Relaxed point defects in BaLu2Te4 (Pnma)

Each is one defect in a periodic cell, named by the atoms that it adds and removes. Nearby atoms may have rearranged, and its site needn't be the most stable one. Unless it was free, the lattice is the bulk crystal's, which may come from another functional.

Ba in place of one Te atom (Ba13Lu24Te47, charge +2, atomic moments summing to 0.7 μB), loosely relaxed in r2SCAN+rVV10:
84
Lattice="0 -13.157 0 -13.5705 0 0 0 0 -15.9485" pbc="T T T"
Te -11.966 -9.983 -15.556
Te -11.961 -0.982 -15.556
Te -11.848 -5.484 -15.53
Te -8.034 -9.838 -14.874
Te -8.034 -1.112 -14.877
Te -8.03 -5.478 -14.788
Lu -1.082 -5.48 -14.449
Lu -6.008 -12.052 -14.254
Lu -1.194 -9.833 -14.349
Lu -1.191 -1.128 -14.348
Lu -6.007 -7.608 -14.175
Lu -6.009 -3.332 -14.178
Te -4.075 -9.849 -13.451
Te -3.989 -5.475 -13.477
Te -4.074 -1.104 -13.454
Ba -10.355 -7.694 -13.254
Ba -10.355 -3.275 -13.255
Ba -10.351 -12.063 -13.067
Te -0.403 -12.057 -12.513
Te -0.355 -7.667 -12.532
Te -0.355 -3.291 -12.528
Te -7.163 -12.063 -11.478
Te -7.178 -7.689 -11.453
Te -7.176 -3.281 -11.453
Ba -3.55 -12.06 -10.7
Ba -3.538 -7.672 -10.703
Ba -3.537 -3.292 -10.703
Te -10.796 -5.483 -10.506
Te -10.796 -9.859 -10.439
Te -10.795 -1.111 -10.438
Lu -12.79 -12.062 -9.708
Lu -12.772 -7.667 -9.722
Lu -12.771 -3.301 -9.719
Lu -7.87 -9.876 -9.536
Lu -7.892 -5.486 -9.547
Lu -7.87 -1.094 -9.538
Te -1.214 -9.863 -9.202
Te -1.212 -5.483 -9.202
Te -1.215 -1.101 -9.202
Te -5.066 -9.861 -8.461
Te -5.074 -5.484 -8.478
Te -5.066 -1.107 -8.463
Te -8.452 -12.064 -7.554
Te -8.465 -7.674 -7.565
Te -8.465 -3.293 -7.565
Te -12.303 -12.065 -6.778
Te -12.305 -7.688 -6.779
Te -12.308 -3.28 -6.777
Lu -5.633 -12.063 -6.513
Lu -5.66 -7.649 -6.49
Lu -5.658 -3.317 -6.492
Lu -0.748 -9.875 -6.274
Lu -0.732 -5.484 -6.275
Lu -0.751 -1.089 -6.275
Te -2.731 -7.679 -5.552
Te -2.729 -3.285 -5.554
Te -2.741 -12.059 -5.516
Ba -9.957 -9.867 -5.311
Ba -9.963 -5.486 -5.29
Ba -9.957 -1.11 -5.302
Te -6.378 -9.865 -4.604
Te -6.374 -1.104 -4.605
Te -6.357 -5.483 -4.543
Te -13.122 -5.485 -3.473
Te -13.144 -9.917 -3.446
Te -13.143 -1.054 -3.445
Ba -3.248 -9.832 -2.821
Ba -3.064 -5.476 -2.827
Ba -3.253 -1.126 -2.818
Te -9.53 -7.708 -2.494
Te -9.534 -3.279 -2.496
Lu -7.226 -9.444 -1.831
Lu -7.55 -5.488 -1.78
Lu -7.244 -1.514 -1.841
Lu -12.46 -7.668 -1.562
Lu -12.46 -3.302 -1.56
Lu -13.191 -12.063 -1.446
Te -5.825 -12.059 -1.339
Ba -9.624 -12.049 -1.097
Te -5.332 -7.479 -1.143
Te -5.346 -3.484 -1.149
Te -1.666 -7.697 -0.471
Te -1.666 -3.265 -0.469
Te -2.188 -12.058 -0.299

Ba in place of one Te atom (Ba13Lu24Te47, charge +4), relaxed in r2SCAN+rVV10:
84
Lattice="0 -13.157 0 -13.5705 0 0 0 0 -15.9485" pbc="T T T"
Te -11.946 -10.014 -15.561
Te -11.955 -0.957 -15.552
Te -11.825 -5.484 -15.543
Te -8.053 -9.854 -14.88
Te -8.043 -1.11 -14.877
Te -8.037 -5.482 -14.785
Lu -1.064 -5.484 -14.451
Lu -1.199 -9.839 -14.329
Lu -1.208 -1.124 -14.321
Lu -5.99 -12.052 -14.239
Lu -5.998 -7.601 -14.133
Lu -5.997 -3.359 -14.134
Te -3.97 -5.483 -13.459
Te -4.083 -9.844 -13.429
Te -4.09 -1.114 -13.425
Ba -10.376 -7.695 -13.235
Ba -10.372 -3.277 -13.232
Ba -10.37 -12.064 -13.002
Te -0.401 -12.058 -12.504
Te -0.355 -7.67 -12.537
Te -0.361 -3.295 -12.533
Te -7.158 -12.061 -11.478
Te -7.174 -7.7 -11.447
Te -7.18 -3.269 -11.45
Ba -3.556 -12.061 -10.669
Ba -3.541 -7.672 -10.67
Ba -3.536 -3.295 -10.67
Te -10.798 -5.484 -10.496
Te -10.8 -9.854 -10.405
Te -10.799 -1.115 -10.402
Lu -12.807 -12.061 -9.702
Lu -12.788 -7.662 -9.732
Lu -12.788 -3.305 -9.73
Lu -7.887 -5.486 -9.572
Lu -7.866 -9.88 -9.541
Lu -7.866 -1.086 -9.541
Te -1.223 -9.861 -9.191
Te -1.228 -5.484 -9.199
Te -1.223 -1.1 -9.191
Te -5.077 -9.861 -8.424
Te -5.086 -5.483 -8.443
Te -5.075 -1.108 -8.425
Te -8.467 -7.656 -7.583
Te -8.467 -3.313 -7.584
Te -8.452 -12.061 -7.546
Te -12.321 -12.062 -6.773
Te -12.344 -7.666 -6.785
Te -12.348 -3.304 -6.783
Lu -5.64 -12.065 -6.491
Lu -5.681 -7.65 -6.467
Lu -5.678 -3.315 -6.466
Lu -0.773 -9.879 -6.272
Lu -0.78 -5.486 -6.275
Lu -0.771 -1.089 -6.272
Te -2.754 -12.063 -5.486
Ba -10.012 -9.798 -5.462
Te -2.756 -7.697 -5.529
Te -2.752 -3.27 -5.527
Ba -10.001 -1.171 -5.464
Ba -9.973 -5.485 -5.321
Te -6.474 -9.892 -4.564
Te -6.484 -1.079 -4.564
Te -6.374 -5.482 -4.508
Te -13.081 -9.941 -3.452
Te -13.092 -5.483 -3.479
Te -13.076 -1.027 -3.448
Ba -3.239 -9.847 -2.812
Ba -3.01 -5.484 -2.821
Ba -3.239 -1.122 -2.806
Te -9.515 -7.793 -2.505
Te -9.511 -3.19 -2.498
Lu -7.164 -9.403 -1.767
Lu -7.558 -5.498 -1.767
Lu -7.164 -1.585 -1.768
Lu -12.455 -7.672 -1.558
Lu -12.455 -3.295 -1.555
Lu -13.235 -12.063 -1.422
Te -5.868 -12.069 -1.349
Ba -9.62 -12.076 -1.157
Te -5.293 -7.455 -1.101
Te -5.291 -3.526 -1.102
Te -1.642 -7.717 -0.469
Te -1.639 -3.248 -0.466
Te -2.229 -12.061 -0.283

Ba in place of one Te atom (Ba13Lu24Te47, charge +3, atomic moments summing to 0.3 μB), loosely relaxed in r2SCAN+rVV10:
84
Lattice="0 -13.157 0 -13.5705 0 0 0 0 -15.9485" pbc="T T T"
Te -11.968 -9.994 -15.555
Te -11.967 -0.971 -15.555
Te -11.833 -5.482 -15.541
Te -8.037 -9.836 -14.884
Te -8.036 -1.118 -14.885
Te -8.034 -5.477 -14.799
Lu -1.07 -5.482 -14.453
Lu -5.997 -12.053 -14.252
Lu -1.204 -9.834 -14.338
Lu -1.204 -1.129 -14.336
Lu -6.003 -7.603 -14.158
Lu -6.003 -3.344 -14.163
Te -3.977 -5.477 -13.476
Te -4.085 -9.845 -13.435
Te -4.084 -1.111 -13.436
Ba -10.368 -7.69 -13.242
Ba -10.365 -3.276 -13.242
Ba -10.363 -12.064 -13.03
Te -0.399 -12.059 -12.512
Te -0.35 -7.668 -12.537
Te -0.352 -3.293 -12.532
Te -7.158 -12.062 -11.486
Te -7.179 -7.693 -11.454
Te -7.178 -3.271 -11.456
Ba -3.549 -12.061 -10.682
Ba -3.535 -7.669 -10.688
Ba -3.531 -3.294 -10.688
Te -10.791 -5.482 -10.503
Te -10.796 -9.854 -10.425
Te -10.794 -1.112 -10.425
Lu -12.796 -12.061 -9.706
Lu -12.775 -7.662 -9.724
Lu -12.774 -3.302 -9.721
Lu -7.887 -5.481 -9.554
Lu -7.865 -9.88 -9.544
Lu -7.866 -1.086 -9.544
Te -1.212 -9.859 -9.197
Te -1.215 -5.482 -9.202
Te -1.212 -1.102 -9.196
Te -5.067 -9.861 -8.455
Te -5.072 -5.482 -8.475
Te -5.067 -1.105 -8.457
Te -8.441 -12.061 -7.558
Te -8.465 -7.676 -7.572
Te -8.465 -3.289 -7.57
Te -12.308 -12.063 -6.783
Te -12.312 -7.689 -6.779
Te -12.314 -3.279 -6.775
Lu -5.629 -12.064 -6.51
Lu -5.658 -7.647 -6.495
Lu -5.656 -3.316 -6.495
Lu -0.752 -9.879 -6.273
Lu -0.743 -5.483 -6.28
Lu -0.754 -1.086 -6.273
Te -2.742 -12.06 -5.513
Te -2.735 -7.686 -5.547
Te -2.73 -3.28 -5.546
Ba -9.966 -9.88 -5.357
Ba -9.974 -5.485 -5.336
Ba -9.961 -1.084 -5.342
Te -6.388 -9.864 -4.602
Te -6.389 -1.105 -4.605
Te -6.363 -5.481 -4.542
Te -13.107 -5.484 -3.48
Te -13.123 -9.922 -3.446
Te -13.13 -1.046 -3.443
Ba -3.231 -9.85 -2.828
Ba -3.045 -5.48 -2.828
Ba -3.232 -1.112 -2.827
Te -9.525 -7.744 -2.493
Te -9.529 -3.254 -2.493
Lu -7.214 -9.458 -1.834
Lu -7.543 -5.492 -1.789
Lu -7.24 -1.508 -1.845
Lu -12.464 -7.668 -1.563
Lu -12.466 -3.297 -1.563
Lu -13.214 -12.062 -1.44
Te -5.835 -12.062 -1.342
Ba -9.626 -12.058 -1.112
Te -5.331 -7.492 -1.135
Te -5.342 -3.468 -1.144
Te -1.662 -7.704 -0.472
Te -1.663 -3.26 -0.469
Te -2.206 -12.061 -0.297

Ba in place of one Lu atom (Ba13Lu23Te48, charge -1), loosely relaxed in r2SCAN+rVV10:
84
Lattice="0 -13.157 0 -13.5705 0 0 0 0 -15.9485" pbc="T T T"
Te -11.869 -9.873 -15.516
Te -11.881 -5.483 -15.523
Te -11.868 -1.093 -15.516
Te -7.998 -9.868 -14.753
Te -7.959 -5.479 -14.779
Te -7.996 -1.089 -14.752
Lu -1.096 -9.89 -14.413
Lu -1.102 -5.479 -14.41
Lu -1.096 -1.072 -14.416
Lu -5.985 -12.051 -14.188
Lu -5.967 -7.684 -14.207
Lu -5.969 -3.268 -14.205
Te -4.004 -9.872 -13.454
Te -3.998 -5.478 -13.489
Te -4.004 -1.083 -13.456
Ba -10.298 -7.615 -13.343
Ba -10.3 -3.351 -13.342
Ba -10.343 -12.063 -13.234
Te -0.392 -12.06 -12.556
Te -0.371 -7.673 -12.526
Te -0.369 -3.284 -12.527
Te -7.121 -12.059 -11.419
Te -7.074 -7.636 -11.431
Te -7.085 -3.327 -11.432
Ba -3.452 -12.061 -10.655
Te -10.633 -9.595 -10.663
Ba -3.549 -7.655 -10.695
Ba -3.542 -3.304 -10.693
Te -10.629 -1.373 -10.661
Te -10.783 -5.482 -10.497
Lu -12.775 -7.652 -9.746
Lu -12.776 -3.312 -9.746
Lu -7.874 -9.836 -9.559
Lu -7.871 -1.125 -9.558
Ba -12.441 -12.06 -9.507
Lu -7.884 -5.484 -9.526
Te -1.22 -5.482 -9.176
Te -1.284 -9.731 -9.112
Te -1.28 -1.227 -9.113
Te -5.095 -9.87 -8.42
Te -5.082 -5.484 -8.411
Te -5.094 -1.097 -8.417
Te -8.611 -12.06 -7.61
Te -8.487 -7.673 -7.538
Te -8.484 -3.29 -7.538
Te -12.344 -7.679 -6.771
Te -12.344 -3.288 -6.771
Lu -5.762 -12.062 -6.474
Lu -5.694 -7.68 -6.445
Lu -5.691 -3.289 -6.445
Te -12.435 -12.061 -6.294
Lu -0.84 -9.841 -6.199
Lu -0.784 -5.482 -6.23
Lu -0.836 -1.12 -6.2
Te -2.849 -12.06 -5.5
Te -2.798 -7.644 -5.45
Te -2.795 -3.315 -5.451
Ba -10.024 -5.484 -5.268
Ba -10.037 -9.848 -5.233
Ba -10.031 -1.117 -5.234
Te -6.457 -1.094 -4.552
Te -6.45 -9.876 -4.549
Te -6.423 -5.484 -4.54
Te -13.26 -9.81 -3.384
Te -13.204 -5.484 -3.444
Te -13.269 -1.161 -3.38
Ba -3.255 -9.865 -2.716
Ba -3.23 -5.479 -2.689
Ba -3.252 -1.094 -2.716
Te -9.577 -12.065 -2.479
Te -9.574 -7.674 -2.471
Te -9.571 -3.3 -2.472
Lu -7.582 -9.88 -1.755
Lu -7.573 -5.491 -1.774
Lu -7.582 -1.102 -1.754
Lu -12.504 -12.063 -1.55
Lu -12.5 -7.665 -1.521
Lu -12.498 -3.303 -1.522
Te -5.574 -12.066 -1.2
Te -5.569 -7.685 -1.218
Te -5.568 -3.287 -1.217
Te -1.729 -12.059 -0.476
Te -1.724 -7.672 -0.433
Te -1.723 -3.289 -0.436

Lu in place of one Te atom (Ba12Lu25Te47, charge +1, atomic moments summing to 1.1 μB), loosely relaxed in r2SCAN+rVV10:
84
Lattice="0 -13.157 0 -13.5705 0 0 0 0 -15.9485" pbc="T T T"
Te -11.865 -9.863 -15.491
Te -11.844 -5.487 -15.505
Te -11.866 -1.107 -15.49
Te -7.991 -5.484 -14.779
Te -8.004 -9.852 -14.698
Te -8.003 -1.107 -14.698
Lu -1.105 -9.852 -14.417
Lu -1.061 -5.481 -14.408
Lu -1.107 -1.111 -14.419
Lu -5.95 -7.661 -14.244
Lu -5.953 -3.302 -14.245
Lu -6.043 -12.055 -14.123
Te -3.966 -5.479 -13.485
Te -4.023 -9.883 -13.425
Te -4.029 -1.079 -13.424
Ba -10.363 -12.061 -13.243
Ba -10.328 -7.669 -13.219
Ba -10.326 -3.304 -13.223
Te -0.373 -12.06 -12.54
Te -0.343 -7.681 -12.495
Te -0.349 -3.281 -12.494
Te -7.1 -7.549 -11.474
Te -7.116 -3.42 -11.481
Te -7.304 -12.06 -11.205
Ba -3.542 -12.062 -10.662
Ba -3.529 -7.662 -10.692
Ba -3.537 -3.301 -10.689
Te -10.773 -9.849 -10.428
Te -10.795 -5.483 -10.444
Te -10.773 -1.122 -10.427
Lu -12.896 -12.076 -9.801
Lu -12.791 -7.649 -9.697
Lu -12.794 -3.315 -9.696
Lu -7.724 -9.593 -9.553
Lu -7.729 -1.372 -9.558
Lu -7.891 -5.486 -9.464
Te -1.226 -9.86 -9.155
Te -1.23 -5.483 -9.143
Te -1.237 -1.112 -9.148
Lu -9.651 -12.058 -8.66
Te -5.056 -9.866 -8.377
Te -5.075 -5.481 -8.394
Te -5.062 -1.092 -8.379
Te -8.486 -7.652 -7.479
Te -8.486 -3.312 -7.481
Te -12.162 -12.062 -6.848
Te -12.307 -7.681 -6.759
Te -12.309 -3.285 -6.757
Lu -5.759 -12.059 -6.46
Lu -5.664 -7.66 -6.403
Lu -5.666 -3.299 -6.405
Lu -0.752 -9.846 -6.218
Lu -0.753 -5.484 -6.206
Lu -0.751 -1.117 -6.215
Te -2.781 -12.06 -5.559
Te -2.744 -7.687 -5.478
Te -2.744 -3.275 -5.484
Ba -9.946 -9.858 -5.184
Ba -10.013 -5.484 -5.201
Ba -9.942 -1.105 -5.179
Te -6.428 -9.898 -4.531
Te -6.399 -5.479 -4.521
Te -6.433 -1.064 -4.531
Te -13.18 -9.891 -3.446
Te -13.192 -5.489 -3.423
Te -13.182 -1.083 -3.441
Ba -3.221 -9.888 -2.722
Ba -3.206 -5.479 -2.716
Ba -3.219 -1.075 -2.722
Te -9.547 -12.063 -2.432
Te -9.544 -7.687 -2.44
Te -9.539 -3.283 -2.44
Lu -7.552 -9.891 -1.705
Lu -7.553 -5.491 -1.749
Lu -7.552 -1.081 -1.703
Lu -12.47 -12.064 -1.512
Lu -12.465 -7.686 -1.528
Lu -12.463 -3.29 -1.529
Te -5.538 -7.691 -1.23
Te -5.539 -3.282 -1.23
Te -5.54 -12.062 -1.119
Te -1.702 -12.059 -0.439
Te -1.699 -7.677 -0.444
Te -1.697 -3.288 -0.445

Lu in place of one Te atom (Ba12Lu25Te47, charge +3, atomic moments summing to 0.9 μB), loosely relaxed in r2SCAN+rVV10:
84
Lattice="0 -13.157 0 -13.5705 0 0 0 0 -15.9485" pbc="T T T"
Te -11.878 -9.861 -15.494
Te -11.855 -5.484 -15.512
Te -11.877 -1.11 -15.491
Te -7.984 -5.483 -14.774
Te -7.997 -9.862 -14.685
Te -7.994 -1.101 -14.682
Lu -1.125 -9.84 -14.435
Lu -1.068 -5.481 -14.403
Lu -1.125 -1.121 -14.436
Lu -5.948 -7.659 -14.263
Lu -5.946 -3.304 -14.265
Lu -6.026 -12.056 -14.162
Te -3.973 -5.483 -13.484
Te -4.039 -9.883 -13.414
Te -4.038 -1.081 -13.416
Ba -10.374 -12.065 -13.307
Ba -10.336 -7.652 -13.273
Ba -10.331 -3.318 -13.272
Te -0.403 -12.059 -12.556
Te -0.356 -7.688 -12.495
Te -0.358 -3.27 -12.493
Te -7.122 -7.529 -11.482
Te -7.129 -3.441 -11.487
Te -7.382 -12.061 -11.122
Ba -3.592 -12.062 -10.68
Ba -3.558 -7.656 -10.701
Ba -3.554 -3.306 -10.703
Te -10.814 -9.846 -10.439
Te -10.795 -5.481 -10.448
Te -10.813 -1.12 -10.445
Lu -13.038 -12.049 -9.836
Lu -12.836 -7.602 -9.709
Lu -12.837 -3.358 -9.707
Lu -7.711 -9.537 -9.552
Lu -7.703 -1.43 -9.557
Lu -7.888 -5.485 -9.444
Te -1.259 -9.839 -9.129
Te -1.273 -5.48 -9.126
Te -1.253 -1.116 -9.127
Lu -9.708 -12.069 -8.872
Te -5.069 -9.897 -8.362
Te -5.076 -5.482 -8.387
Te -5.067 -1.07 -8.362
Te -8.484 -7.657 -7.457
Te -8.486 -3.303 -7.461
Te -12.049 -12.064 -6.935
Te -12.283 -7.655 -6.783
Te -12.286 -3.31 -6.78
Lu -5.65 -7.659 -6.388
Lu -5.654 -3.306 -6.388
Lu -5.455 -12.064 -6.337
Lu -0.704 -9.785 -6.206
Lu -0.753 -5.484 -6.19
Lu -0.708 -1.179 -6.206
Te -2.621 -12.059 -5.493
Te -2.735 -7.693 -5.479
Te -2.736 -3.272 -5.482
Ba -10.01 -5.483 -5.165
Ba -9.968 -9.813 -5.126
Ba -9.972 -1.158 -5.114
Te -6.433 -9.926 -4.548
Te -6.399 -5.483 -4.516
Te -6.445 -1.042 -4.548
Te -13.152 -9.896 -3.454
Te -13.158 -1.079 -3.452
Te -13.189 -5.485 -3.425
Ba -3.205 -9.875 -2.693
Ba -3.209 -5.481 -2.712
Ba -3.204 -1.087 -2.694
Te -9.545 -12.061 -2.433
Te -9.542 -7.686 -2.416
Te -9.537 -3.291 -2.411
Lu -7.548 -9.892 -1.695
Lu -7.544 -5.494 -1.74
Lu -7.554 -1.082 -1.691
Lu -12.469 -12.066 -1.505
Lu -12.471 -7.679 -1.53
Lu -12.469 -3.291 -1.529
Te -5.535 -7.697 -1.239
Te -5.54 -3.277 -1.242
Te -5.535 -12.065 -1.128
Te -1.703 -12.06 -0.44
Te -1.704 -7.666 -0.445
Te -1.702 -3.298 -0.445

Lu in place of one Te atom (Ba12Lu25Te47, charge +5), loosely relaxed in r2SCAN+rVV10:
84
Lattice="0 -13.157 0 -13.5705 0 0 0 0 -15.9485" pbc="T T T"
Te -11.881 -9.854 -15.495
Te -11.861 -5.483 -15.517
Te -11.878 -1.116 -15.493
Te -7.946 -5.483 -14.775
Te -7.953 -9.879 -14.644
Te -7.951 -1.085 -14.642
Lu -1.12 -9.838 -14.428
Lu -1.057 -5.48 -14.385
Lu -1.118 -1.123 -14.43
Lu -5.935 -12.058 -14.284
Lu -5.893 -7.658 -14.316
Lu -5.893 -3.304 -14.315
Te -3.956 -5.482 -13.478
Ba -10.377 -12.064 -13.37
Te -4.035 -9.883 -13.386
Te -4.032 -1.08 -13.39
Ba -10.334 -7.63 -13.323
Ba -10.331 -3.34 -13.324
Te -0.378 -12.059 -12.546
Te -0.344 -7.698 -12.475
Te -0.342 -3.259 -12.476
Te -7.09 -7.421 -11.53
Te -7.096 -3.547 -11.534
Te -7.468 -12.06 -10.975
Ba -3.556 -12.062 -10.685
Ba -3.552 -7.649 -10.696
Ba -3.549 -3.312 -10.697
Te -10.802 -5.483 -10.457
Te -10.805 -9.832 -10.438
Te -10.795 -1.138 -10.443
Lu -13.101 -12.053 -9.815
Lu -7.677 -9.399 -9.688
Lu -12.859 -7.568 -9.696
Lu -12.857 -3.388 -9.696
Lu -7.685 -1.569 -9.695
Lu -7.929 -5.485 -9.4
Te -1.264 -9.831 -9.102
Te -1.299 -5.48 -9.101
Te -1.261 -1.126 -9.103
Lu -9.78 -12.063 -9.016
Te -5.136 -9.929 -8.375
Te -5.115 -5.484 -8.378
Te -5.142 -1.038 -8.377
Te -8.516 -7.744 -7.482
Te -8.517 -3.222 -7.484
Te -11.912 -12.061 -6.972
Te -12.272 -7.638 -6.782
Te -12.272 -3.329 -6.777
Lu -5.665 -7.672 -6.382
Lu -5.668 -3.298 -6.385
Lu -5.305 -12.066 -6.269
Lu -0.696 -9.729 -6.186
Lu -0.762 -5.483 -6.169
Lu -0.697 -1.236 -6.19
Te -2.514 -12.061 -5.462
Te -2.757 -7.691 -5.49
Te -2.759 -3.273 -5.496
Ba -10.012 -5.485 -5.142
Ba -10.035 -9.768 -5
Ba -10.034 -1.198 -4.997
Te -6.483 -9.955 -4.575
Te -6.492 -1.017 -4.575
Te -6.432 -5.486 -4.535
Te -13.171 -9.894 -3.437
Te -13.191 -5.484 -3.423
Te -13.174 -1.08 -3.439
Ba -3.189 -9.865 -2.686
Ba -3.203 -5.481 -2.712
Ba -3.188 -1.098 -2.687
Te -9.557 -12.062 -2.389
Te -9.543 -7.665 -2.358
Te -9.54 -3.307 -2.359
Lu -7.565 -9.884 -1.678
Lu -7.534 -5.489 -1.741
Lu -7.567 -1.089 -1.677
Lu -12.484 -12.066 -1.488
Lu -12.486 -7.67 -1.52
Lu -12.486 -3.298 -1.52
Te -5.537 -7.701 -1.286
Te -5.539 -3.271 -1.286
Te -5.532 -12.064 -1.212
Te -1.714 -12.06 -0.422
Te -1.709 -7.661 -0.425
Te -1.708 -3.303 -0.426

Lu in place of one Te atom (Ba12Lu25Te47, charge +2, atomic moments summing to 0.6 μB), relaxed in r2SCAN+rVV10:
84
Lattice="0 -13.157 0 -13.5705 0 0 0 0 -15.9485" pbc="T T T"
Te -11.869 -9.866 -15.49
Te -11.851 -5.485 -15.514
Te -11.867 -1.104 -15.491
Te -7.986 -5.483 -14.769
Te -7.998 -9.854 -14.699
Te -7.995 -1.108 -14.699
Lu -1.112 -9.84 -14.43
Lu -1.061 -5.48 -14.402
Lu -1.111 -1.124 -14.431
Lu -5.949 -7.661 -14.256
Lu -5.947 -3.303 -14.258
Lu -6.032 -12.055 -14.136
Te -3.971 -5.483 -13.483
Te -4.022 -9.878 -13.424
Te -4.022 -1.084 -13.425
Ba -10.34 -12.062 -13.274
Ba -10.33 -7.66 -13.252
Ba -10.327 -3.312 -13.25
Te -0.395 -12.059 -12.552
Te -0.344 -7.684 -12.487
Te -0.346 -3.275 -12.484
Te -7.12 -7.515 -11.492
Te -7.122 -3.443 -11.494
Te -7.301 -12.06 -11.217
Ba -3.576 -12.06 -10.678
Ba -3.544 -7.656 -10.701
Ba -3.541 -3.309 -10.703
Te -10.779 -9.89 -10.398
Te -10.788 -5.483 -10.443
Te -10.777 -1.073 -10.394
Lu -12.992 -12.049 -9.827
Lu -12.799 -7.634 -9.695
Lu -12.8 -3.326 -9.691
Lu -7.699 -9.578 -9.581
Lu -7.678 -1.384 -9.573
Lu -7.883 -5.482 -9.452
Te -1.247 -9.839 -9.139
Te -1.235 -5.481 -9.137
Te -1.24 -1.117 -9.138
Lu -9.633 -12.065 -8.621
Te -5.053 -9.881 -8.374
Te -5.071 -5.484 -8.393
Te -5.037 -1.088 -8.365
Te -8.488 -7.665 -7.482
Te -8.486 -3.295 -7.481
Te -12.158 -12.061 -6.883
Te -12.307 -7.684 -6.764
Te -12.308 -3.286 -6.76
Lu -5.697 -12.062 -6.421
Lu -5.669 -7.663 -6.4
Lu -5.667 -3.309 -6.395
Lu -0.753 -9.831 -6.199
Lu -0.748 -5.486 -6.196
Lu -0.755 -1.136 -6.2
Te -2.749 -12.061 -5.541
Te -2.749 -7.683 -5.487
Te -2.747 -3.285 -5.481
Ba -10.022 -5.484 -5.196
Ba -9.958 -9.834 -5.149
Ba -9.969 -1.134 -5.143
Te -6.431 -9.899 -4.531
Te -6.4 -5.488 -4.515
Te -6.424 -1.07 -4.529
Te -13.163 -9.897 -3.453
Te -13.161 -1.075 -3.453
Te -13.176 -5.488 -3.428
Ba -3.217 -9.882 -2.715
Ba -3.213 -5.483 -2.713
Ba -3.221 -1.079 -2.714
Te -9.549 -12.063 -2.434
Te -9.544 -7.681 -2.436
Te -9.542 -3.29 -2.437
Lu -7.557 -9.889 -1.702
Lu -7.555 -5.49 -1.742
Lu -7.558 -1.087 -1.702
Lu -12.468 -12.064 -1.511
Lu -12.464 -7.687 -1.533
Lu -12.464 -3.284 -1.534
Te -5.542 -7.693 -1.238
Te -5.542 -3.282 -1.24
Te -5.545 -12.064 -1.129
Te -1.701 -12.061 -0.435
Te -1.696 -7.667 -0.445
Te -1.697 -3.296 -0.448

Lu in place of one Te atom (Ba12Lu25Te47, charge +4, atomic moments summing to 0.3 μB), relaxed in r2SCAN+rVV10:
84
Lattice="0 -13.157 0 -13.5705 0 0 0 0 -15.9485" pbc="T T T"
Te -11.878 -9.86 -15.493
Te -11.854 -5.483 -15.519
Te -11.877 -1.11 -15.492
Te -7.966 -5.483 -14.767
Te -7.977 -9.86 -14.667
Te -7.978 -1.102 -14.665
Lu -1.122 -9.838 -14.435
Lu -1.056 -5.48 -14.398
Lu -1.122 -1.123 -14.435
Lu -5.911 -7.655 -14.296
Lu -5.917 -3.308 -14.291
Lu -5.994 -12.058 -14.214
Te -3.957 -5.48 -13.481
Te -4.038 -9.884 -13.399
Te -4.038 -1.081 -13.401
Ba -10.374 -12.064 -13.334
Ba -10.339 -7.639 -13.299
Ba -10.337 -3.329 -13.298
Te -0.378 -12.058 -12.555
Te -0.34 -7.693 -12.485
Te -0.344 -3.265 -12.483
Te -7.102 -7.471 -11.507
Te -7.114 -3.476 -11.498
Te -7.443 -12.061 -11.084
Ba -3.571 -12.064 -10.682
Ba -3.543 -7.648 -10.702
Ba -3.543 -3.314 -10.703
Te -10.791 -9.835 -10.406
Te -10.794 -5.483 -10.449
Te -10.794 -1.129 -10.414
Lu -13.075 -12.054 -9.824
Lu -12.845 -7.585 -9.694
Lu -12.845 -3.375 -9.692
Lu -7.66 -9.475 -9.644
Lu -7.665 -1.477 -9.613
Lu -7.899 -5.482 -9.418
Te -1.259 -9.832 -9.121
Te -1.281 -5.48 -9.112
Te -1.254 -1.126 -9.121
Lu -9.767 -12.069 -8.886
Te -5.082 -9.902 -8.378
Te -5.089 -5.484 -8.381
Te -5.072 -1.075 -8.374
Te -8.494 -7.721 -7.483
Te -8.495 -3.26 -7.475
Te -12.03 -12.06 -6.942
Te -12.28 -7.66 -6.775
Te -12.282 -3.308 -6.771
Lu -5.654 -7.666 -6.385
Lu -5.656 -3.307 -6.38
Lu -5.451 -12.071 -6.33
Lu -0.719 -9.771 -6.195
Lu -0.748 -5.484 -6.176
Lu -0.721 -1.194 -6.196
Te -2.618 -12.06 -5.503
Te -2.746 -7.688 -5.486
Te -2.744 -3.278 -5.486
Ba -10.007 -5.487 -5.161
Ba -9.994 -9.809 -5.068
Ba -9.986 -1.154 -5.074
Te -6.45 -9.93 -4.554
Te -6.422 -5.489 -4.526
Te -6.456 -1.046 -4.549
Te -13.166 -9.897 -3.45
Te -13.193 -5.484 -3.419
Te -13.167 -1.075 -3.45
Ba -3.201 -9.874 -2.696
Ba -3.208 -5.48 -2.711
Ba -3.198 -1.089 -2.696
Te -9.551 -12.062 -2.409
Te -9.547 -7.676 -2.392
Te -9.542 -3.294 -2.398
Lu -7.558 -9.886 -1.691
Lu -7.55 -5.488 -1.74
Lu -7.562 -1.087 -1.686
Lu -12.476 -12.065 -1.501
Lu -12.479 -7.679 -1.526
Lu -12.475 -3.289 -1.528
Te -5.539 -7.694 -1.266
Te -5.542 -3.276 -1.261
Te -5.536 -12.065 -1.158
Te -1.707 -12.06 -0.432
Te -1.707 -7.665 -0.438
Te -1.705 -3.3 -0.437
